Relaxed surfaces of Ca3GeTe4 (R3m)

Miller indices refer to the conventional cell with roughly a = 8.9 Å, c = 10.9 Å. A slab's termination, or an adsorbate's site, needn't be the most stable one. Unless it was free, the lattice is the bulk crystal's, which may come from another functional.

A (10-11) slab (6 Ca, 2 Ge and 8 Te atoms), relaxed in r2SCAN+rVV10 with the first 8 atoms held:
16
Lattice="6.316 0 0 -0.0574 6.3157 0 0 0 24.4945" pbc="T T F"
Ge 2.264 4.016 10.434
Ca 5.203 1.103 10.669
Te 2.058 1.221 10.663
Te 5.056 4.247 10.663
Ca 2.024 1.131 13.835
Te 5.184 1.122 13.825
Ca 5.146 4.281 13.835
Te 2.001 4.276 13.953
Te 5.258 1.049 7.363
Te 2.098 4.179 7.524
Ca 2.098 1.034 7.627
Ca 5.244 4.209 7.627
Ge 2.256 4.023 16.738
Ca 5.187 1.119 16.94
Te 2.048 1.248 16.979
Te 5.03 4.257 16.979

A (11-20) slab (9 Ca, 3 Ge and 12 Te atoms), relaxed in r2SCAN+rVV10:
24
Lattice="6.316 0 0 0.1149 8.9719 0 0 0 28.3458" pbc="T T F"
Te 4.196 3.781 7.544
Ca 1.056 3.749 7.818
Te 1.072 1.415 9.684
Ge 4.065 5.585 9.701
Te 1.29 6.011 9.716
Ca 4.232 1.597 9.811
Ca 1.135 3.747 11.916
Te 4.282 3.859 11.878
Ca 1.175 8.229 11.947
Te 4.323 8.346 12.051
Ge 4.025 1.199 14.173
Te 1.193 1.498 14.173
Te 1.145 5.978 14.173
Ca 4.305 6.044 14.173
Te 4.323 8.346 16.294
Ca 1.135 3.747 16.429
Ca 1.175 8.229 16.399
Te 4.282 3.859 16.468
Ca 4.232 1.597 18.535
Ge 4.065 5.585 18.645
Te 1.29 6.011 18.629
Te 1.072 1.415 18.662
Ca 1.056 3.749 20.528
Te 4.196 3.781 20.802

A (10-11) slab (6 Ca, 2 Ge and 8 Te atoms), relaxed in r2SCAN+rVV10 with the first 8 atoms held:
16
Lattice="6.316 0 0 -0.0574 6.3157 0 0 0 24.8547" pbc="T T F"
Ca 2.024 1.131 10.911
Te 5.184 1.122 10.901
Ca 5.146 4.281 10.911
Te 2.001 4.276 11.029
Ge 2.206 4.072 13.825
Ca 5.146 1.16 14.06
Te 2.001 1.278 14.055
Te 4.999 4.304 14.055
Ca 5.169 1.136 7.83
Te 2.033 1.28 7.777
Te 4.997 4.271 7.777
Ge 2.261 4.018 8.135
Ca 1.991 1.167 17.132
Te 1.957 4.32 17.116
Ca 5.11 4.314 17.132
Te 5.15 1.155 17.311

A (21-31) slab (12 Ca, 4 Ge and 16 Te atoms), relaxed in r2SCAN+rVV10 with the first 16 atoms held:
32
Lattice="6.316 0 0 0.1723 14.1732 0 0 0 27.6732" pbc="T T F"
Ca 1.113 2.865 11.721
Te 4.258 2.969 11.663
Te 1.19 9.943 11.724
Ca 4.349 9.956 11.728
Ge 4.167 13.887 13.027
Te 1.203 0.023 13.129
Ca 1.17 7.121 13.138
Te 4.315 7.17 13.247
Te 1.132 4.289 14.538
Ca 4.292 4.302 14.542
Ca 1.228 11.384 14.535
Te 4.373 11.488 14.477
Ge 4.11 8.233 15.841
Te 1.317 8.542 15.943
Ca 1.113 1.467 15.953
Te 4.258 1.516 16.061
Te 4.163 4.198 7.534
Ca 1.025 4.069 7.804
Te 1.036 1.229 8.82
Ca 4.196 1.446 9.029
Ge 4.032 5.289 10.147
Te 1.256 5.667 10.289
Te 4.328 12.766 10.373
Ca 1.182 12.751 10.469
Ca 1.166 5.77 17.245
Te 4.307 5.886 17.292
Ca 4.382 12.91 17.332
Te 1.224 12.754 17.36
Ge 4.04 2.576 18.63
Te 1.263 2.998 18.742
Ca 1.026 0.25 19.859
Te 4.165 0.181 20.126

A (11-23) slab (12 Ca, 4 Ge and 16 Te atoms), relaxed in r2SCAN+rVV10 with the first 16 atoms held:
32
Lattice="6.316 0 0 -0.0574 14.0714 0 0 0 27.7695" pbc="T T F"
Ge 2.264 1.802 11.447
Te 5.056 1.906 11.756
Ca 5.146 8.941 11.771
Te 2.001 8.883 11.875
Ca 5.146 4.738 13.185
Te 2.001 4.846 13.232
Ca 1.967 11.77 13.192
Te 5.126 11.766 13.179
Ge 2.206 7.446 14.282
Ca 5.146 0.513 14.605
Te 4.999 7.55 14.59
Te 2.001 0.456 14.709
Ca 1.967 3.343 16.026
Te 5.126 3.338 16.014
Ca 5.088 10.382 16.019
Te 1.943 10.49 16.067
Te 5.238 0.513 7.461
Ca 2.078 0.601 7.704
Te 2.081 3.336 8.977
Ca 5.227 3.278 9.024
Te 5.18 6.201 10.177
Te 2.036 13.212 10.343
Ca 5.181 13.314 10.368
Ca 2.02 6.118 10.493
Ge 2.209 13.119 17.093
Te 1.938 6.183 17.395
Te 4.968 13.141 17.386
Ca 5.069 5.988 17.531
Te 1.915 1.908 18.802
Ca 5.047 1.944 18.821
Ge 2.175 4.537 19.699
Te 4.853 4.651 20.206
